Relaxed structures from a DFT study of the D022 Al3Nb(112) / 7 atomic planes of N-terminated rock-salt TiN(111) / D022 Al3Nb(112) junction

They can include metastable forms and reference structures, such as a clean host or a free molecule. Learned potentials proposed many of the starting structures, and made any amorphous part.

The stack (84 Al, 40 N, 28 Nb and 30 Ti atoms), relaxed in r2SCAN under constraints:
182
Lattice="5.343 0 0 0 15.1366 0 0 0 42" pbc="T T F"
Nb 0 2.144 6.5
Al 2.672 2.144 6.5
Al 1.335 4.667 6.5
Al 4.008 4.667 6.5
Nb 0 7.19 6.5
Al 2.672 7.19 6.5
Al 1.335 9.713 6.5
Al 4.008 9.713 6.5
Nb 0 12.236 6.5
Al 2.672 12.236 6.5
Al 1.335 14.758 6.5
Al 4.008 14.758 6.5
Al 0 0.706 8.799
Nb 2.672 0.706 8.799
Al 1.337 3.229 8.799
Al 4.006 3.229 8.799
Al 0 5.752 8.799
Nb 2.672 5.752 8.799
Al 1.337 8.275 8.799
Al 4.006 8.275 8.799
Al 0 10.798 8.799
Nb 2.672 10.798 8.799
Al 1.337 13.32 8.799
Al 4.006 13.32 8.799
Al 1.34 6.882 11.049
Al 1.31 1.804 11.13
Al 3.992 1.809 11.121
Al 2.658 4.308 11.073
Nb 5.32 4.314 11.108
Al 4.017 6.842 11.133
Nb 0.013 9.36 11.115
Al 2.679 9.365 11.072
Al 4.01 11.939 11.066
Al 2.667 14.452 11.122
Al 1.333 11.886 11.15
Nb 5.338 14.431 11.163
Al 1.296 5.422 13.167
Al 4.013 10.477 13.187
Nb 2.614 3.016 13.413
Nb 2.698 8.001 13.409
Nb 2.697 13.006 13.413
Al 1.373 0.387 13.47
Al 3.948 0.407 13.466
Al 5.287 2.854 13.523
Al 3.949 5.456 13.473
Al 0.03 7.923 13.528
Al 1.333 10.434 13.493
Al 0.027 12.996 13.545
Nb 1.406 5.78 15.729
Al 3.99 3.992 15.808
Al 3.963 7.316 15.797
Al 1.455 8.797 15.788
Nb 4.014 10.339 15.819
Al 1.445 12.114 15.797
Al 1.446 2.615 15.882
Al 3.904 13.548 15.886
N 4.837 5.77 16.773
N 5.03 8.735 16.82
N 2.141 10.393 16.834
N 4.998 11.976 16.784
N 5.046 2.838 16.894
N 2.315 4.202 16.899
N 2.31 7.373 16.94
N 2.305 13.318 17.016
N 4.763 14.826 17.009
N 2.121 1.32 17.066
Ti 0.292 1.136 17.958
Ti 2.963 15.013 18.033
Ti 0.526 4.304 18.118
Ti 3.231 5.774 18.113
Ti 0.494 7.337 18.122
Ti 3.184 8.86 18.11
Ti 0.534 10.367 18.066
Ti 0.422 13.357 18.144
Ti 3.094 2.787 18.21
Ti 3.174 11.835 18.157
N 3.994 1.256 19.297
N 4.051 4.296 19.34
N 1.397 5.819 19.29
N 4.057 7.318 19.329
N 1.379 8.841 19.322
N 4.065 10.341 19.307
N 1.365 11.853 19.337
N 4.018 13.358 19.346
N 1.295 14.895 19.288
N 1.35 2.807 19.356
Ti 2.224 1.252 20.528
Ti 4.914 2.789 20.524
Ti 4.97 5.796 20.518
Ti 2.264 7.309 20.522
Ti 4.922 8.85 20.522
Ti 2.224 10.337 20.547
Ti 2.276 13.378 20.517
Ti 4.91 14.886 20.496
Ti 2.246 4.349 20.587
Ti 4.919 11.83 20.566
N 0.438 1.268 21.725
N 3.136 2.781 21.724
N 0.503 4.292 21.74
N 3.148 5.806 21.745
N 0.501 7.327 21.724
N 3.15 8.857 21.718
N 3.136 11.854 21.73
N 0.464 13.373 21.72
N 3.077 14.889 21.72
N 0.519 10.343 21.758
Ti 4.027 7.313 22.814
Ti 3.98 1.223 22.894
Ti 4.116 4.294 22.917
Ti 1.371 8.865 22.938
Ti 4.123 10.354 22.907
Ti 3.986 13.423 22.888
Ti 1.4 2.842 22.964
Ti 1.332 5.766 23.034
Ti 1.386 11.857 22.958
Ti 1.278 14.888 22.963
N 4.834 2.706 24.045
N 4.875 11.942 24.04
N 2.366 4.255 24.142
N 4.969 5.871 24.13
N 4.866 8.777 24.071
N 2.465 10.337 24.193
N 5.026 14.89 24.221
N 2.147 1.363 24.269
N 2.151 7.41 24.258
N 2.166 13.269 24.26
Al 0.342 1.458 25.233
Al 3.233 2.852 25.199
Al 0.338 7.431 25.173
Al 3.242 8.819 25.183
Al 3.282 11.784 25.202
Al 0.362 13.207 25.237
Nb 3.155 14.881 25.227
Nb 3.272 5.883 25.262
Al 1.752 2.15 27.523
Al 0.387 4.737 27.502
Al 1.753 7.217 27.525
Al 0.421 9.81 27.532
Al 1.743 12.292 27.536
Al 0.424 14.824 27.549
Nb 4.424 2.226 27.629
Nb 4.416 7.352 27.599
Al 3.135 9.853 27.643
Nb 4.418 12.417 27.638
Al 3.086 4.673 27.671
Al 3.09 14.83 27.848
Al 0.426 1.113 29.883
Nb 1.762 3.649 29.878
Al 4.44 3.668 29.914
Al 0.435 6.167 29.873
Al 3.104 6.186 29.921
Nb 1.771 8.69 29.871
Al 4.446 8.728 29.9
Al 0.433 11.216 29.894
Al 3.092 11.233 29.923
Nb 1.755 13.728 29.924
Al 3.097 1.159 29.967
Al 4.436 13.727 29.958
Al 1.761 0.027 32.218
Nb 4.432 0.027 32.218
Al 0.424 2.549 32.218
Al 3.098 2.549 32.218
Al 1.761 5.072 32.218
Nb 4.432 5.072 32.218
Al 0.424 7.595 32.218
Al 3.098 7.595 32.218
Al 1.761 10.118 32.218
Nb 4.432 10.118 32.218
Al 0.424 12.64 32.218
Al 3.098 12.64 32.218
Nb 1.761 1.465 34.517
Al 4.432 1.465 34.517
Al 0.426 3.987 34.517
Al 3.095 3.987 34.517
Nb 1.761 6.51 34.517
Al 4.432 6.51 34.517
Al 0.426 9.033 34.517
Al 3.095 9.033 34.517
Nb 1.761 11.556 34.517
Al 4.432 11.556 34.517
Al 0.426 14.078 34.517
Al 3.095 14.078 34.517

One of the parted halves (42 Al, 40 N, 14 Nb and 30 Ti atoms), relaxed in r2SCAN with the first 24 atoms held:
126
Lattice="5.343 0 0 0 15.1366 0 0 0 42" pbc="T T F"
Nb 0 2.144 6.5
Al 2.672 2.144 6.5
Al 1.335 4.667 6.5
Al 4.008 4.667 6.5
Nb 0 7.19 6.5
Al 2.672 7.19 6.5
Al 1.335 9.713 6.5
Al 4.008 9.713 6.5
Nb 0 12.236 6.5
Al 2.672 12.236 6.5
Al 1.335 14.758 6.5
Al 4.008 14.758 6.5
Al 0 0.706 8.799
Nb 2.672 0.706 8.799
Al 1.337 3.229 8.799
Al 4.006 3.229 8.799
Al 0 5.752 8.799
Nb 2.672 5.752 8.799
Al 1.337 8.275 8.799
Al 4.006 8.275 8.799
Al 0 10.798 8.799
Nb 2.672 10.798 8.799
Al 1.337 13.32 8.799
Al 4.006 13.32 8.799
Al 1.33 1.837 11.078
Al 4.01 1.809 11.121
Al 2.677 4.335 11.092
Nb 5.341 4.329 11.111
Al 1.33 6.87 11.092
Al 2.675 9.391 11.116
Al 1.331 11.903 11.095
Al 4.012 11.89 11.112
Nb 0.004 14.417 11.112
Al 2.679 14.425 11.063
Al 4.005 6.836 11.162
Nb 5.341 9.373 11.169
Al 1.359 0.398 13.267
Al 1.318 5.367 13.288
Nb 2.637 13.076 13.341
Al 4.011 0.354 13.409
Nb 2.648 2.92 13.377
Nb 2.635 8.005 13.412
Al 1.356 10.503 13.429
Al 5.303 12.962 13.427
Al 5.305 2.881 13.48
Al 5.309 7.853 13.522
Al 3.974 10.474 13.46
Al 3.963 5.392 13.561
Al 1.159 0.179 15.805
Al 3.806 1.843 15.815
Al 1.326 3.238 15.835
Nb 1.331 6.263 15.817
Al 1.326 9.235 15.818
Nb 1.324 12.206 15.812
Al 3.779 13.801 15.769
Al 3.763 7.86 15.871
N 2.933 0.208 16.737
N 0.289 1.704 16.725
N 0.237 13.84 16.737
N 0.233 7.816 16.786
N 0.433 4.666 16.869
N 3.048 6.298 16.909
N 0.391 10.676 16.924
N 3.016 12.347 16.909
N 2.934 3.113 16.976
N 2.903 9.185 16.988
Ti 4.702 6.19 18.046
Ti 4.681 12.225 18.041
Ti 4.823 3.312 18.071
Ti 2.209 4.704 18.095
Ti 4.841 9.319 18.088
Ti 2.156 10.756 18.109
Ti 4.762 0.152 18.157
Ti 2.036 1.693 18.19
Ti 2.042 7.723 18.183
Ti 2.064 13.801 18.173
N 1.174 0.183 19.327
N 3.879 1.665 19.285
N 1.208 3.192 19.319
N 3.894 4.709 19.329
N 1.21 6.217 19.304
N 3.88 7.73 19.33
N 3.9 10.76 19.32
N 1.199 12.277 19.289
N 3.849 13.786 19.313
N 1.187 9.256 19.35
Ti 2.912 0.136 20.525
Ti 2.971 3.203 20.519
Ti 0.328 4.661 20.471
Ti 2.965 9.246 20.482
Ti 0.284 13.835 20.475
Ti 0.298 1.652 20.575
Ti 3.046 6.186 20.574
Ti 0.319 7.741 20.624
Ti 0.349 10.781 20.565
Ti 3.04 12.31 20.574
N 2.077 1.682 21.643
N 4.766 3.188 21.638
N 2.121 4.714 21.647
N 4.765 6.245 21.639
N 2.084 7.725 21.636
N 4.792 9.244 21.638
N 2.092 10.778 21.635
N 4.75 12.256 21.642
N 4.753 0.171 21.65
N 2.101 13.775 21.654
Ti 1.254 0.167 23.197
Ti 3.929 1.676 23.179
Ti 1.256 3.187 23.179
Ti 3.926 4.693 23.183
Ti 1.269 6.216 23.189
Ti 3.936 7.734 23.206
Ti 1.258 9.251 23.201
Ti 3.934 10.77 23.189
Ti 1.267 12.282 23.183
Ti 3.926 13.798 23.19
N 3.015 0.168 23.905
N 0.343 1.681 23.905
N 3.018 3.191 23.898
N 0.35 4.706 23.885
N 3.027 6.219 23.904
N 0.356 7.733 23.909
N 3.026 9.251 23.893
N 0.352 10.765 23.9
N 3.022 12.275 23.907
N 0.346 13.786 23.898

One of the parted halves (45 Al and 15 Nb atoms), relaxed in r2SCAN with the first 24 atoms held:
60
Lattice="5.343 0 0 0 15.1366 0 0 0 42" pbc="T T F"
Al 2.126 2.377 32.219
Al 4.795 2.377 32.219
Al 0.789 4.9 32.219
Nb 3.46 4.9 32.219
Al 2.126 7.423 32.219
Al 4.795 7.423 32.219
Al 0.789 9.945 32.219
Nb 3.46 9.945 32.219
Al 2.126 12.468 32.219
Al 4.795 12.468 32.219
Al 0.789 14.991 32.219
Nb 3.46 14.991 32.219
Al 2.123 0.939 34.518
Al 4.797 0.939 34.518
Nb 0.789 3.462 34.518
Al 3.46 3.462 34.518
Al 2.123 5.985 34.518
Al 4.797 5.985 34.518
Nb 0.789 8.507 34.518
Al 3.46 8.507 34.518
Al 2.123 11.03 34.518
Al 4.797 11.03 34.518
Nb 0.789 13.553 34.518
Al 3.46 13.553 34.518
Al 3.463 4.168 25.113
Al 3.46 9.212 25.114
Al 3.461 14.258 25.114
Al 2.088 1.64 25.307
Al 4.837 1.637 25.308
Al 2.087 6.684 25.306
Al 4.836 6.684 25.307
Al 2.086 11.73 25.308
Al 4.836 11.729 25.308
Nb 0.792 4.105 25.387
Nb 0.789 9.15 25.387
Nb 0.79 14.196 25.387
Al 2.129 0.164 27.588
Al 4.795 0.164 27.588
Al 0.791 2.672 27.621
Nb 3.463 2.699 27.599
Al 2.128 5.209 27.588
Al 4.795 5.209 27.588
Al 0.79 7.716 27.621
Nb 3.461 7.744 27.599
Al 2.128 10.254 27.588
Al 4.794 10.255 27.588
Al 0.79 12.764 27.622
Nb 3.461 12.789 27.599
Nb 0.79 1.273 29.922
Al 3.461 1.267 29.902
Al 2.122 3.797 29.908
Al 4.8 3.796 29.908
Nb 0.789 6.318 29.923
Al 3.46 6.311 29.9
Al 2.121 8.842 29.908
Al 4.8 8.841 29.908
Nb 0.789 11.364 29.923
Al 3.461 11.356 29.9
Al 2.122 13.888 29.908
Al 4.8 13.887 29.908
